Relaxed structures: P63/mmc CaIn2P2(0001) on F-43m BN(110)

5 cells of CaIn2P2(0001) on 8 of BN(110), with [1-100] along [001]; the film is strained by +3.3% and +1.2% in the plane and −1.3% along its normal. The learned potential PET-MAD placed the film on the substrate, for up to three pairs of terminations. DFT then relaxed up to 6 Å on each side of the interface, with the rest of the substrate held and the rest of the film rigid, and the same atoms of each slab alone.

The strained slab of P63/mmc CaIn2P2(0001) alone (15 Ca, 30 In and 30 P atoms), relaxed in r2SCAN+rVV10:
75
Lattice="0 7.2211 0 -10.2122 -3.6106 0 0 0 38.4" pbc="T T F"
In -2.287 5.118 7.327
In -6.371 -1.936 7.614
In -8.433 1.673 7.576
In -4.346 1.712 8.468
In -0.238 1.716 8.471
P -2.292 0.365 8.93
P -6.395 0.445 9.063
P -8.401 4.058 9.064
P -4.347 4.106 9.082
P -0.24 4.106 9.089
Ca -4.336 -0.81 10.804
Ca -8.364 -0.698 10.82
Ca -6.435 2.91 10.819
Ca -0.248 6.41 10.802
Ca -2.292 2.955 10.871
P -6.377 -1.942 12.602
P -8.42 1.669 12.602
P -4.335 1.669 12.602
P -0.25 1.669 12.602
P -2.292 5.28 12.602
In -6.377 0.455 13.747
In -2.292 0.455 13.747
In -8.42 4.066 13.747
In -4.335 4.066 13.747
In -0.25 4.066 13.747
In -6.377 0.453 16.528
In -2.292 0.453 16.528
In -8.42 4.064 16.528
In -4.335 4.064 16.528
In -0.25 4.064 16.528
P -6.377 -1.944 17.673
P -8.42 1.666 17.673
P -4.335 1.666 17.673
P -0.25 1.666 17.673
P -2.292 5.277 17.673
Ca -8.419 -0.74 19.435
Ca -4.334 -0.74 19.435
Ca -6.377 2.871 19.435
Ca -2.292 2.871 19.435
Ca -0.25 6.481 19.435
P -6.377 0.464 21.198
P -2.292 0.464 21.198
P -8.42 4.074 21.198
P -4.335 4.074 21.198
P -0.25 4.074 21.198
In -6.377 -1.933 22.343
In -8.42 1.678 22.343
In -4.335 1.678 22.343
In -0.25 1.678 22.343
In -2.292 5.288 22.343
In -6.377 -1.931 25.124
In -8.42 1.68 25.124
In -4.335 1.68 25.124
In -0.25 1.68 25.124
In -2.292 5.29 25.124
P -6.378 0.466 26.269
P -2.293 0.466 26.269
P -8.42 4.077 26.269
P -4.335 4.077 26.269
P -0.25 4.077 26.269
Ca -8.418 -0.739 28.05
Ca -4.333 -0.739 28.05
Ca -6.375 2.871 28.05
Ca -2.29 2.871 28.05
Ca -0.248 6.482 28.05
P -6.376 -1.948 29.752
P -8.419 1.663 29.752
P -4.334 1.663 29.752
P -0.249 1.663 29.752
P -2.292 5.274 29.752
In -6.377 0.441 30.982
In -2.292 0.441 30.982
In -8.42 4.051 30.982
In -4.335 4.051 30.982
In -0.25 4.051 30.982
